Relaxed structures from a DFT study of a C vacancy near the interface of SiO2 on 4H-SiC(11-20)

They can include metastable forms and reference structures, such as a clean host or a free molecule. Learned potentials proposed many of the starting structures, and made any amorphous part.

A periodic cell (C159H8O114Si212, charge +1, net moment 1 μB), relaxed in HSE06:
493
Lattice="10.6618 10.0772 0 -10.6618 10.0772 0 0.455 0.5969 26.1351" pbc="T T T"
C -2.557 12.191 0.543
C 8.104 12.191 0.545
C -4.245 9.519 0.62
C 6.414 9.519 0.622
Si -7.863 10.229 0.632
Si 2.8 10.228 0.634
C -7.836 12.152 0.597
C 2.829 12.151 0.597
Si 4.572 5.187 0.736
C -6.111 7.076 0.668
C 4.548 7.075 0.669
Si -4.318 7.62 0.675
Si 6.341 7.62 0.675
Si -2.543 10.286 0.729
Si 8.116 10.287 0.73
Si 4.573 15.265 0.737
Si 1.025 2.636 0.781
C 0.936 4.532 0.799
C -4.324 4.595 0.84
Si -0.738 5.352 0.807
C -0.611 7.221 0.758
C -9.585 9.513 0.759
C 1.08 9.512 0.765
Si 1.026 12.711 0.777
Si -4.33 12.802 0.783
Si 6.332 12.803 0.785
C 0.936 14.607 0.793
C -4.326 14.672 0.838
Si -0.739 15.429 0.802
C -0.612 17.297 0.753
Si 1.174 7.669 0.913
Si 1.175 17.747 0.901
Si -1.641 2.728 2.149
Si -1.64 12.805 2.147
Si 0.126 0.171 2.232
C -3.389 7.107 2.235
C 7.271 7.107 2.234
Si -1.614 7.771 2.246
C -6.988 9.615 2.204
C 3.674 9.615 2.207
C -1.646 9.657 2.243
C 9.014 9.657 2.242
Si -5.213 10.224 2.166
Si 0.126 10.247 2.234
Si 5.449 10.224 2.169
Si -6.964 12.742 2.193
Si 3.699 12.743 2.193
Si -1.615 17.848 2.243
C 0.12 2.055 2.273
C 3.685 4.55 2.255
C -1.633 4.619 2.287
Si -3.41 5.224 2.325
Si 1.913 5.161 2.305
Si -6.942 7.711 2.256
Si 3.72 7.711 2.259
C -5.201 12.112 2.268
C 0.121 12.131 2.271
C 5.462 12.112 2.271
C 3.685 14.627 2.254
C -1.634 14.696 2.283
Si 1.913 15.238 2.298
Si -3.411 15.3 2.322
C 1.985 7.031 2.398
C 1.985 17.108 2.383
C -4.305 9.615 3.731
C 6.357 9.615 3.733
C -7.868 12.135 3.747
C 2.794 12.135 3.748
C -2.528 12.164 3.729
C 8.134 12.165 3.731
Si 1.013 2.679 3.802
C -4.311 4.571 3.826
C 1.019 4.562 3.835
Si -0.749 5.213 3.819
Si 4.579 5.198 3.789
C -6.048 7.098 3.782
C -0.743 7.114 3.797
C 4.612 7.098 3.786
Si -4.281 7.731 3.771
Si 1.036 7.72 3.844
Si 6.38 7.731 3.772
C -9.635 9.609 3.771
C 1.029 9.608 3.776
Si -7.862 10.243 3.752
Si 2.801 10.244 3.754
Si -2.536 10.272 3.765
Si 8.127 10.272 3.766
Si -4.311 12.758 3.788
Si 1.013 12.757 3.799
Si 6.352 12.758 3.79
C -4.312 14.648 3.824
C 1.018 14.638 3.827
Si -0.749 15.29 3.814
Si 4.58 15.276 3.789
C -0.746 17.192 3.792
Si 1.036 17.797 3.83
Si 0.133 0.169 5.312
C 0.129 2.061 5.335
Si -1.644 2.693 5.297
C -1.64 4.58 5.343
C 3.689 4.572 5.325
Si -3.417 5.207 5.343
Si 1.917 5.203 5.35
C -3.405 7.103 5.318
C 7.254 7.104 5.318
Si -6.961 7.723 5.31
Si -1.637 7.735 5.322
Si 3.701 7.725 5.315
C -6.973 9.612 5.296
C -1.648 9.625 5.307
C 3.689 9.612 5.299
C 9.013 9.626 5.306
Si -5.199 10.243 5.285
Si 0.132 10.246 5.311
Si 5.464 10.244 5.287
C -5.199 12.135 5.32
C 0.128 12.135 5.331
C 5.463 12.136 5.322
Si -6.977 12.758 5.293
Si -1.645 12.771 5.294
Si 3.686 12.76 5.294
C 3.689 14.65 5.324
C -1.642 14.657 5.337
Si -3.417 15.284 5.339
Si 1.916 15.281 5.342
Si -1.637 17.811 5.32
C 1.924 7.1 5.381
C 1.924 17.176 5.354
C -6.075 7.098 6.845
Si -4.303 7.726 6.843
Si 6.359 7.727 6.845
C -4.311 9.614 6.832
C 6.35 9.615 6.835
Si -7.864 10.243 6.835
Si 2.798 10.247 6.835
Si -2.539 10.252 6.838
Si 8.127 10.25 6.842
C -7.867 12.138 6.835
C -2.536 12.144 6.839
C 2.794 12.139 6.836
C 8.127 12.144 6.843
Si 1.021 2.688 6.867
C -4.306 4.574 6.873
C 1.029 4.581 6.887
Si -0.748 5.21 6.868
Si 4.583 5.203 6.854
C -0.745 7.107 6.866
C 4.582 7.099 6.852
Si 1.023 7.736 6.897
C -9.642 9.617 6.854
C 1.02 9.619 6.859
Si -4.313 12.762 6.853
Si 1.019 12.768 6.86
Si 6.35 12.762 6.856
C -4.307 14.652 6.87
C 1.026 14.654 6.874
Si -0.748 15.288 6.861
Si 4.581 15.281 6.856
C -0.746 17.184 6.857
Si 1.03 17.805 6.87
C 0.129 2.072 8.412
Si -1.649 2.689 8.386
C -1.634 4.579 8.4
C 3.694 4.57 8.391
Si -3.414 5.204 8.399
Si 1.925 5.213 8.413
C -3.411 7.1 8.383
C 7.251 7.101 8.382
Si -6.967 7.722 8.373
Si -1.644 7.735 8.38
Si 3.697 7.729 8.379
C -6.978 9.611 8.375
C -1.651 9.621 8.38
C 3.682 9.612 8.379
C 9.013 9.62 8.382
Si -5.204 10.243 8.372
Si 5.459 10.245 8.372
Si 0.116 10.267 8.376
C -5.202 12.138 8.393
C 5.457 12.136 8.393
C 0.124 12.152 8.402
Si -6.979 12.756 8.37
Si -1.65 12.772 8.38
Si 3.681 12.762 8.373
C 3.691 14.649 8.392
C -1.636 14.658 8.391
Si -3.407 15.283 8.391
Si 1.918 15.286 8.402
C 1.921 17.18 8.4
Si -1.634 17.808 8.387
Si 0.129 20.327 8.39
C 1.919 7.113 8.475
C -4.304 4.569 9.935
Si -0.742 5.209 9.926
Si 4.609 5.176 9.911
C -6.072 7.095 9.898
C -0.753 7.104 9.933
C 4.591 7.071 9.892
Si -4.302 7.725 9.909
Si 6.376 7.724 9.914
C -9.649 9.621 9.93
C -4.317 9.613 9.912
C 6.338 9.609 9.915
C 0.997 9.662 9.932
Si -7.871 10.236 9.912
Si 2.783 10.244 9.907
Si 8.12 10.246 9.915
Si -2.546 10.252 9.911
C -7.871 12.13 9.901
C -2.539 12.143 9.92
C 2.785 12.132 9.904
C 8.115 12.14 9.923
Si -4.312 12.756 9.932
Si 1.011 12.773 9.946
Si 6.338 12.756 9.935
C -4.285 14.645 9.93
C 1.032 14.657 9.942
Si -0.742 15.288 9.919
Si 4.584 15.279 9.924
C -0.737 17.182 9.919
Si 1.034 17.806 9.93
Si 1.021 2.685 9.955
C 1.046 4.599 9.953
Si 0.965 7.805 9.957
C -1.627 4.578 11.448
C -3.393 7.102 11.438
C 7.283 7.102 11.438
Si 3.731 7.644 11.42
Si -6.958 7.71 11.426
C 3.632 9.543 11.449
C -1.663 9.629 11.448
C 9.005 9.623 11.449
Si -5.216 10.24 11.448
Si 5.43 10.226 11.447
Si -6.973 12.718 11.428
Si 3.663 12.759 11.43
C 0.111 2.084 11.507
Si -1.663 2.689 11.457
C 3.758 4.514 11.455
Si 2.024 5.143 11.465
Si -3.409 5.204 11.46
Si -1.64 7.745 11.45
C -6.983 9.601 11.451
Si 0.098 10.294 11.468
C -5.201 12.126 11.476
C 5.43 12.123 11.476
C 0.105 12.177 11.509
Si -1.664 12.778 11.458
C 3.696 14.638 11.459
C -1.624 14.662 11.453
Si -3.397 15.281 11.461
Si 1.931 15.289 11.476
C 1.93 17.182 11.459
Si -1.606 17.813 11.455
Si 0.12 20.334 11.468
Si -0.708 5.234 12.947
C -6.014 7.034 12.897
C 4.651 7.008 12.891
Si 6.394 7.737 12.945
C -7.923 12.109 12.906
C 2.73 12.111 12.904
Si 1.025 2.723 13.044
C -4.284 4.565 13.01
C 1.099 4.65 13.018
Si 4.621 5.131 13.009
C -0.722 7.115 12.973
Si -4.284 7.737 12.95
Si 1.001 7.822 12.97
C -4.359 9.626 12.983
C 6.297 9.623 12.977
C 0.977 9.665 13.001
Si -7.896 10.227 12.985
Si -2.586 10.232 12.98
Si 2.754 10.238 12.981
Si 8.081 10.229 12.978
C -2.573 12.126 12.991
C 8.081 12.125 12.988
Si -4.326 12.756 13.033
Si 6.324 12.758 13.03
C -4.268 14.64 13.017
C 1.083 14.704 13.048
Si 4.597 15.234 13.003
Si -0.709 15.314 12.966
C -0.707 17.195 12.999
Si 1.075 17.823 13.01
C 0.998 19.7 13.002
Si 1.013 12.811 13.061
Si -1.681 2.739 14.43
C 2.066 7.222 14.435
Si -6.802 7.684 14.395
Si 3.86 7.692 14.371
Si -7.091 12.669 14.431
Si 3.567 12.674 14.429
Si -1.687 12.82 14.439
C -1.613 4.62 14.457
Si -3.374 5.3 14.485
C -3.398 7.16 14.492
C 7.256 7.164 14.496
Si -1.645 7.709 14.52
C -6.948 9.526 14.482
C 3.71 9.528 14.462
C -1.681 9.563 14.459
C 8.984 9.566 14.46
Si 0.015 10.244 14.515
Si 10.698 10.225 14.499
C -1.623 14.697 14.473
Si -3.371 15.381 14.494
C 2.077 17.29 14.53
Si -1.642 17.786 14.521
C 0.067 2.054 14.58
C 3.727 4.499 14.578
Si 2.002 5.338 14.56
Si -5.218 10.221 14.572
Si 5.44 10.225 14.566
C -5.304 12.12 14.558
C 0.058 12.134 14.596
C 5.354 12.119 14.556
C 3.725 14.574 14.585
Si 1.994 15.411 14.596
H -2.183 9.931 15.361
H 8.493 9.943 15.364
H -7.787 12.162 15.629
H 2.873 12.155 15.623
O -5.898 7.269 15.725
O 4.744 7.269 15.706
O -4.225 5.002 15.843
O 0.976 5.084 15.788
O -0.945 6.934 15.825
O -7.602 9.485 15.789
O -4.458 9.467 15.82
O 0.559 9.479 15.846
O 3.056 9.464 15.767
O 6.184 9.466 15.817
O -4.234 15.092 15.848
O 0.96 15.147 15.82
O -0.966 17.01 15.842
O 0.562 19.552 15.847
Si -0.631 5.326 15.889
Si 1.772 8.416 15.922
O -5.187 12.772 15.851
O 5.474 12.764 15.851
Si -0.644 15.404 15.908
O 0.344 2.454 15.961
Si -4.365 7.823 15.969
Si 6.28 7.823 15.966
O -2.209 12.43 15.958
O 8.467 12.435 15.954
O 0.329 12.53 15.98
Si -5.672 14.358 15.986
Si 4.994 14.353 15.984
Si 1.784 18.495 15.959
Si -0.961 2.826 16.928
Si -0.983 12.904 16.939
O -1.037 4.445 17.193
O -1.065 14.521 17.208
O 1.666 7.598 17.295
O 4.359 4.599 17.419
O -3.712 7.493 17.417
O 6.908 7.498 17.425
O 4.368 14.669 17.421
O 1.661 17.711 17.351
O -0.954 2.096 18.328
O -0.985 12.172 18.338
Si 1.722 7.777 18.907
Si -3.499 8.114 18.915
Si 7.133 8.124 18.92
O -2.065 8.876 18.976
O 8.577 8.864 18.979
Si -6.118 14.357 18.986
Si 4.545 14.358 18.99
Si 1.706 17.894 18.954
O -4.817 9.025 19.14
O 5.829 9.06 19.148
O -7.388 8.074 19.244
O 3.289 8.05 19.18
O 0.607 8.882 19.308
O -6.74 12.927 19.3
O 4.034 12.879 19.294
O -4.553 14.351 19.35
O 0.591 19.006 19.338
O 6.1 14.443 19.385
O 3.68 10.434 19.632
O -6.895 10.466 19.609
O 1.408 6.451 19.788
O 1.375 16.573 19.836
Si -1.346 2.136 19.894
O 3.775 5.363 19.876
Si -6.258 9.035 19.863
Si 4.377 9.026 19.852
Si -1.338 12.197 19.912
O 3.696 15.392 19.863
Si -0.828 9.205 19.99
Si -0.858 19.296 20
O -3.451 7.073 20.137
O 7.158 7.075 20.137
O 7.77 12.578 20.106
O -2.886 12.526 20.166
O 1.699 1.935 20.288
Si -7.366 11.822 20.262
Si 3.311 11.834 20.258
O 1.728 12.117 20.259
O -0.947 10.741 20.432
O 9.645 10.751 20.438
O -0.483 3.206 20.733
O -0.491 13.288 20.739
Si -3.79 13.762 20.651
Si 6.875 13.795 20.65
Si 2.473 5.702 20.765
Si 2.444 15.803 20.788
Si 0.997 2.97 21.312
O -2.923 4.877 21.347
Si 0.992 13.084 21.32
O -2.946 14.951 21.323
O 1.778 4.379 21.354
O -0.922 8.427 21.394
O 4.557 8.642 21.408
O -6.07 8.67 21.423
O 1.721 14.517 21.421
O -0.944 18.511 21.398
Si -3.481 6.365 21.59
Si -3.508 16.435 21.587
O -6.934 11.857 21.814
O 3.735 11.868 21.811
O -4.851 13.311 21.757
O 5.83 13.31 21.757
O 2.998 6.607 22.005
O 3.024 16.707 22.003
O -5.001 6.386 22.157
O 5.642 6.373 22.174
Si -6.254 7.384 22.385
Si 4.383 7.367 22.385
O -2.546 7.026 22.726
Si -5.656 12.284 22.683
Si 5.014 12.291 22.681
O -2.562 17.093 22.717
O 1.015 2.326 22.804
Si -1.661 8.37 22.823
O 1.019 12.402 22.797
Si -1.68 18.438 22.826
O -4.75 11.01 23.015
O 5.908 11.009 23.016
O -2.655 9.593 23.147
O 7.989 9.583 23.158
O -6.266 7.889 23.916
O 4.37 7.886 23.912
Si -3.458 10.744 23.946
O -0.524 8.286 23.979
Si 7.197 10.744 23.95
O -2.573 12.103 23.964
O 8.086 12.101 23.965
O -6.129 12.985 24.047
O 4.542 12.993 24.044
O -0.539 18.356 23.979
O -0.62 3.775 24.08
O -0.615 13.85 24.079
Si 0.86 3.143 24.185
Si 0.865 13.216 24.181
O 2.225 4.028 24.369
O 2.229 14.1 24.369
O -3.065 4.557 24.469
O -3.064 14.633 24.466
Si -2.012 3.302 24.777
Si -2.009 13.381 24.776
Si 3.641 3.665 25.138
Si 3.646 13.742 25.138
Si -6.703 8.346 25.389
Si 3.952 8.343 25.391
Si -0.356 8.976 25.422
O -4.173 10.467 25.403
O 6.483 10.473 25.408
Si -0.362 19.052 25.419
Si -2.889 5.787 25.535
O -3.211 7.406 25.489
O 7.448 7.406 25.488
O -6.79 9.982 25.499
O 3.869 9.979 25.501
O -1.509 10.106 25.55
O 9.148 10.106 25.549
Si -2.891 15.864 25.532
O 4.322 5.088 25.555
O 0.969 9.949 25.559
O 0.77 12.526 25.648
O 4.323 15.166 25.556
O 0.964 20.027 25.553
O 0.767 2.454 25.651
O -1.282 5.643 25.711
O 2.47 7.737 25.735
O -1.284 15.72 25.707
O 2.473 17.818 25.721
H -4.646 12.962 25.752
H 6.014 12.965 25.755
H 1.917 5.528 26.064
H 1.915 15.603 26.057

A periodic cell (C159H8O114Si212), relaxed in HSE06:
493
Lattice="10.6618 10.0772 0 -10.6618 10.0772 0 0.455 0.5969 26.1351" pbc="T T T"
C -2.556 12.191 0.543
C 8.104 12.191 0.547
C -4.244 9.518 0.619
C 6.414 9.519 0.625
Si -7.864 10.229 0.633
Si 2.801 10.226 0.638
C -7.836 12.153 0.599
C 2.83 12.15 0.598
Si 4.571 5.186 0.739
C -6.11 7.076 0.668
C 4.547 7.074 0.669
Si -4.317 7.62 0.678
Si 6.34 7.619 0.677
Si -2.542 10.285 0.731
Si 8.116 10.286 0.733
Si 4.574 15.265 0.739
Si 1.025 2.637 0.785
C 0.937 4.532 0.804
C -4.323 4.596 0.843
Si -0.737 5.352 0.812
C -0.611 7.221 0.76
C -9.587 9.514 0.759
C 1.08 9.511 0.768
Si 1.027 12.71 0.779
Si -4.33 12.801 0.784
Si 6.332 12.803 0.789
C 0.936 14.607 0.793
C -4.326 14.671 0.838
Si -0.739 15.428 0.804
C -0.613 17.297 0.752
Si 1.173 7.669 0.923
Si 1.173 17.747 0.902
Si -1.64 12.804 2.15
Si 0.125 0.171 2.234
Si -1.64 2.728 2.155
C -3.388 7.107 2.236
C 7.269 7.107 2.234
C -6.989 9.615 2.203
C 3.674 9.614 2.209
C -1.646 9.657 2.244
C 9.014 9.658 2.243
Si -5.214 10.223 2.167
Si 0.127 10.246 2.24
Si 5.448 10.223 2.174
Si -6.964 12.743 2.196
Si 3.699 12.742 2.197
Si -1.616 17.848 2.245
C 0.12 2.055 2.276
C -1.632 4.62 2.291
C 3.685 4.55 2.257
Si -3.409 5.224 2.329
Si 1.913 5.161 2.312
Si -6.942 7.711 2.258
Si 3.719 7.711 2.265
Si -1.613 7.771 2.251
C -5.201 12.111 2.268
C 0.121 12.13 2.271
C 5.462 12.111 2.272
C 3.686 14.627 2.254
C -1.634 14.696 2.283
Si 1.913 15.238 2.3
Si -3.411 15.3 2.325
C 1.984 7.032 2.407
C 1.984 17.109 2.382
C -4.306 9.615 3.73
C 6.356 9.615 3.735
C -7.869 12.136 3.748
C 2.794 12.134 3.748
C -2.529 12.164 3.728
C 8.135 12.165 3.734
Si 1.014 2.681 3.808
C -4.31 4.57 3.828
C 1.02 4.563 3.841
Si -0.748 5.213 3.826
Si 4.579 5.199 3.794
C -6.047 7.097 3.781
C -0.743 7.114 3.801
C 4.611 7.098 3.79
Si -4.28 7.731 3.774
Si 6.379 7.731 3.776
C -9.636 9.61 3.772
C 1.028 9.608 3.78
Si -7.862 10.244 3.754
Si 2.801 10.242 3.76
Si -2.535 10.271 3.768
Si 8.126 10.272 3.77
Si -4.311 12.757 3.79
Si 1.014 12.756 3.801
Si 6.352 12.757 3.794
C -4.312 14.648 3.824
C 1.018 14.637 3.827
Si -0.749 15.29 3.815
Si 4.581 15.275 3.792
C -0.746 17.192 3.791
Si 1.035 17.797 3.831
Si 1.037 7.719 3.861
Si 0.133 0.171 5.316
C 0.13 2.063 5.34
Si -1.643 2.694 5.303
C -1.639 4.581 5.347
C 3.689 4.573 5.327
Si -3.416 5.206 5.348
C -3.405 7.102 5.318
C 7.253 7.103 5.318
Si -6.962 7.722 5.31
Si -1.634 7.734 5.33
Si 3.699 7.723 5.327
C -6.975 9.611 5.294
C -1.649 9.625 5.307
C 3.688 9.612 5.302
C 9.014 9.626 5.307
Si -5.201 10.243 5.286
Si 0.132 10.244 5.318
Si 5.463 10.242 5.292
C -5.2 12.135 5.319
C 0.128 12.135 5.33
C 5.464 12.134 5.323
Si -6.977 12.76 5.297
Si -1.644 12.77 5.296
Si 3.686 12.757 5.298
C 3.69 14.648 5.323
C -1.641 14.657 5.336
Si -3.416 15.284 5.342
Si 1.918 15.281 5.342
Si -1.638 17.812 5.322
Si 1.918 5.207 5.362
C 1.921 7.103 5.401
C 1.924 17.177 5.351
C -6.079 7.096 6.841
Si -4.307 7.724 6.844
C -4.315 9.613 6.829
C 6.35 9.612 6.836
Si -7.865 10.244 6.837
Si 2.796 10.241 6.844
Si 8.126 10.25 6.846
Si -2.542 10.251 6.84
C -7.866 12.138 6.835
C -2.538 12.145 6.836
C 2.794 12.135 6.836
C 8.128 12.143 6.845
Si 1.023 2.696 6.875
C -4.305 4.571 6.874
C 1.033 4.589 6.896
Si -0.745 5.213 6.876
Si 4.583 5.204 6.86
C -0.747 7.108 6.871
C 4.578 7.098 6.859
Si 1.025 7.736 6.94
Si 6.357 7.724 6.852
C -9.642 9.619 6.854
C 1.017 9.62 6.864
Si -4.313 12.763 6.855
Si 1.019 12.767 6.861
Si 6.35 12.759 6.861
C -4.304 14.652 6.869
C 1.029 14.654 6.87
Si -0.743 15.288 6.86
Si 4.582 15.278 6.858
C -0.742 17.185 6.852
Si 1.031 17.807 6.87
C 0.135 2.081 8.419
Si -1.646 2.692 8.392
C -1.629 4.579 8.405
C 3.697 4.566 8.39
Si -3.412 5.202 8.403
Si 1.928 5.232 8.434
C -3.423 7.097 8.377
C 7.264 7.098 8.376
Si -6.969 7.721 8.372
Si -1.655 7.734 8.386
Si 3.692 7.718 8.405
C -6.979 9.609 8.373
C -1.659 9.622 8.375
C 3.679 9.605 8.383
C 9.015 9.621 8.382
Si -5.205 10.241 8.372
Si 5.454 10.237 8.377
Si 0.111 10.269 8.382
Si 10.793 10.258 8.395
C -5.201 12.135 8.391
C 5.456 12.13 8.393
C 0.122 12.156 8.396
Si -6.978 12.757 8.372
Si -1.647 12.772 8.379
Si 3.679 12.753 8.377
C 3.691 14.643 8.391
C -1.629 14.657 8.387
Si -3.398 15.282 8.39
Si 1.92 15.284 8.402
C 1.921 17.179 8.397
Si -1.629 17.808 8.385
C 1.905 7.129 8.536
C -4.306 4.561 9.935
Si -0.731 5.223 9.933
Si 4.634 5.16 9.906
C 4.631 7.049 9.878
C -6.08 7.09 9.895
C -0.795 7.111 9.925
Si -4.311 7.72 9.905
Si 6.383 7.712 9.91
C -9.648 9.621 9.929
C -4.32 9.607 9.907
C 6.338 9.599 9.913
C 0.971 9.685 9.926
Si -7.871 10.237 9.911
Si -2.549 10.248 9.909
Si 2.767 10.219 9.915
Si 8.116 10.243 9.917
C -7.867 12.128 9.9
C -2.534 12.14 9.916
C 2.784 12.119 9.903
C 8.115 12.137 9.923
Si -4.304 12.749 9.931
Si 6.334 12.745 9.938
Si 1.012 12.769 9.944
C -4.264 14.633 9.924
C 1.036 14.655 9.939
Si -0.737 15.287 9.918
Si 4.583 15.273 9.924
C -0.732 17.182 9.915
Si 1.036 17.806 9.929
Si 1.032 2.713 9.965
C 1.068 4.626 9.973
Si 0.922 7.821 10.105
C -1.626 4.579 11.445
C -3.419 7.098 11.436
C 7.298 7.096 11.434
Si 3.685 7.488 11.414
Si -6.961 7.707 11.425
Si -1.669 7.74 11.449
C 3.602 9.473 11.442
C -6.983 9.598 11.449
C -1.674 9.629 11.446
C 9.009 9.623 11.446
Si -5.213 10.232 11.447
Si 5.402 10.187 11.444
Si -6.957 12.711 11.426
Si 3.66 12.747 11.428
C 0.114 2.089 11.503
Si -1.66 2.692 11.454
C 3.803 4.477 11.451
Si -3.409 5.2 11.458
Si 2.126 5.255 11.455
Si 0.088 10.311 11.465
C -5.187 12.11 11.473
C 5.422 12.1 11.474
C 0.1 12.191 11.505
Si -1.663 12.78 11.456
C 3.696 14.63 11.457
C -1.617 14.662 11.451
Si -3.388 15.278 11.459
Si 1.933 15.285 11.475
C 1.929 17.179 11.457
Si -1.601 17.812 11.453
Si 0.122 20.341 11.466
Si 0.951 7.839 12.805
Si -0.698 5.25 12.933
C -6.023 7.028 12.898
C 4.693 6.983 12.889
Si 6.403 7.725 12.942
C -7.918 12.108 12.899
C 2.727 12.097 12.897
Si 1.037 2.752 13.025
C 1.121 4.679 12.983
Si 4.646 5.115 13.005
C -0.769 7.124 12.978
Si -4.294 7.732 12.953
C -4.363 9.62 12.984
C 6.298 9.612 12.971
C 0.949 9.687 12.999
Si -7.896 10.23 12.982
Si -2.589 10.229 12.979
Si 2.737 10.211 12.963
Si 8.078 10.227 12.972
C -2.568 12.123 12.991
C 8.082 12.124 12.984
Si -4.319 12.749 13.03
Si 6.321 12.746 13.024
C -4.246 14.628 13.018
C 6.376 14.634 13.008
C 1.087 14.701 13.048
Si 4.596 15.227 13
Si -0.704 15.313 12.965
C -0.704 17.195 12.998
Si 1.075 17.823 13.007
C 0.999 19.7 12.997
Si 1.013 12.804 13.06
Si 3.857 7.681 14.331
Si -1.674 2.745 14.419
C -1.606 4.623 14.446
C 2.052 7.237 14.352
Si -6.809 7.682 14.394
C 3.708 9.519 14.441
Si -7.091 12.672 14.424
Si 3.564 12.659 14.419
Si -1.684 12.821 14.438
Si -3.371 5.296 14.48
Si 2 5.362 14.52
C -3.412 7.156 14.496
C 7.268 7.162 14.498
Si -1.657 7.711 14.516
C -6.95 9.524 14.48
C -1.694 9.566 14.463
C 8.988 9.571 14.455
Si 0.007 10.242 14.508
Si 10.7 10.236 14.49
C -1.614 14.698 14.474
Si -3.362 15.38 14.494
C 2.072 17.29 14.53
Si -1.637 17.789 14.52
C 0.078 2.068 14.563
C 3.729 4.498 14.569
Si -5.222 10.219 14.57
Si 5.433 10.213 14.552
C -5.303 12.118 14.555
C 0.055 12.132 14.6
C 5.352 12.109 14.55
C 3.725 14.564 14.581
Si 1.997 15.407 14.594
H -2.199 9.938 15.362
H 8.494 9.948 15.358
H 2.873 12.148 15.619
H -7.783 12.157 15.621
O -5.911 7.264 15.73
O 4.733 7.266 15.686
O 3.049 9.45 15.741
O -4.222 4.989 15.84
O 0.984 5.105 15.763
O -0.958 6.939 15.827
O -7.605 9.484 15.787
O -4.47 9.462 15.824
O 0.553 9.472 15.837
O 6.176 9.462 15.81
O -5.185 12.774 15.846
O 5.477 12.752 15.847
O -4.233 15.093 15.846
O 0.969 15.146 15.824
O -0.952 17.014 15.841
O 0.562 19.563 15.842
O 0.356 2.462 15.949
Si -0.623 5.336 15.873
Si 1.761 8.4 15.863
O 8.479 12.44 15.947
Si -0.636 15.407 15.905
Si -4.376 7.818 15.966
Si 6.267 7.817 15.952
O -2.213 12.439 15.959
O 0.327 12.536 15.985
Si 4.996 14.34 15.974
Si -5.673 14.36 15.972
Si 1.778 18.5 15.951
Si -0.947 2.836 16.914
Si -0.985 12.913 16.936
O -1.019 4.453 17.183
O -1.061 14.53 17.21
O 1.671 7.587 17.251
O 1.657 17.72 17.349
O 4.364 4.598 17.413
O -3.726 7.489 17.419
O 6.888 7.498 17.421
O 4.372 14.659 17.415
O -0.942 2.107 18.319
O -0.994 12.184 18.338
Si 1.725 7.765 18.859
Si -3.503 8.114 18.909
Si 7.119 8.126 18.91
Si 1.7 17.899 18.95
O -2.069 8.876 18.973
O 8.569 8.859 18.975
Si -6.112 14.354 18.976
Si 4.544 14.353 18.982
O -4.819 9.028 19.142
O 5.824 9.072 19.148
O 3.29 8.046 19.15
O -7.393 8.074 19.248
O 0.605 8.862 19.282
O -6.745 12.93 19.299
O 4.058 12.866 19.292
O -4.548 14.333 19.345
O 0.585 19.01 19.337
O 6.094 14.461 19.393
O 3.655 10.427 19.635
O -6.897 10.466 19.608
O 1.419 6.44 19.75
Si 4.366 9.023 19.838
O 1.368 16.581 19.835
Si -1.345 2.143 19.879
O 3.791 5.362 19.875
Si -6.261 9.036 19.862
Si -1.336 12.193 19.911
O 3.676 15.374 19.853
Si -0.821 9.197 19.975
Si -0.868 19.299 19.992
O -3.453 7.077 20.137
O 7.141 7.079 20.132
O 7.771 12.593 20.088
O -2.884 12.515 20.184
O 1.697 1.932 20.291
Si -7.367 11.823 20.261
Si 3.314 11.836 20.255
O 1.736 12.14 20.255
O -0.93 10.736 20.417
O 9.632 10.756 20.424
Si 6.877 13.803 20.647
O -0.485 3.206 20.73
Si 2.476 5.702 20.743
O -0.495 13.283 20.745
Si -3.789 13.758 20.653
Si 2.436 15.806 20.784
Si 0.996 2.973 21.308
O 1.779 4.382 21.338
O -2.92 4.883 21.348
Si 0.991 13.092 21.323
O -2.952 14.956 21.318
O -0.914 8.429 21.387
O 4.544 8.637 21.395
O -6.072 8.674 21.423
O 1.705 14.531 21.431
O -0.95 18.52 21.396
Si -3.479 6.371 21.588
Si -3.518 16.438 21.58
O -6.931 11.857 21.812
O 3.74 11.871 21.808
O -4.85 13.315 21.763
O 5.842 13.308 21.759
O 2.988 6.608 21.99
O 3.028 16.707 21.995
O -4.998 6.39 22.159
O 5.635 6.376 22.174
Si -6.254 7.386 22.384
Si 4.371 7.367 22.378
O -2.541 7.033 22.722
Si -5.656 12.285 22.684
Si 5.017 12.293 22.68
O -2.569 17.097 22.709
O 1.016 2.335 22.802
Si -1.654 8.375 22.816
O 1.023 12.404 22.797
Si -1.685 18.441 22.824
O -4.748 11.011 23.016
O 5.905 11.009 23.021
O -2.648 9.6 23.14
O 7.986 9.585 23.16
O -6.27 7.89 23.915
O 4.353 7.887 23.906
Si -3.454 10.745 23.945
O -0.52 8.291 23.976
Si 7.195 10.745 23.955
O -2.571 12.106 23.964
O 8.083 12.103 23.968
O -6.133 12.983 24.048
O 4.543 12.997 24.042
O -0.544 18.357 23.977
O -0.621 3.775 24.081
O -0.613 13.85 24.079
Si 0.861 3.148 24.186
Si 0.867 13.217 24.182
O 2.225 4.033 24.37
O 2.232 14.101 24.37
O -3.064 4.559 24.471
O -3.062 14.634 24.466
Si -2.013 3.304 24.782
Si -2.007 13.382 24.779
Si 3.64 3.666 25.141
Si 3.648 13.742 25.141
Si -6.703 8.346 25.391
Si 3.948 8.341 25.391
Si -0.355 8.975 25.424
O -4.17 10.465 25.401
O 6.48 10.474 25.412
Si -0.365 19.051 25.419
Si -2.888 5.788 25.54
O -3.21 7.406 25.49
O 7.447 7.406 25.488
O -6.791 9.982 25.499
O 3.866 9.977 25.501
O -1.51 10.105 25.549
O 9.145 10.107 25.55
Si -2.892 15.864 25.535
O 4.323 5.087 25.556
O 0.969 9.95 25.562
O 0.772 12.526 25.648
O 4.325 15.166 25.557
O 0.96 20.027 25.552
O 0.769 2.457 25.651
O -1.281 5.643 25.715
O 2.467 7.735 25.741
O -1.284 15.72 25.708
O 2.472 17.82 25.721
H -4.645 12.962 25.752
H 6.016 12.967 25.757
H 1.918 5.53 26.07
H 1.915 15.603 26.058
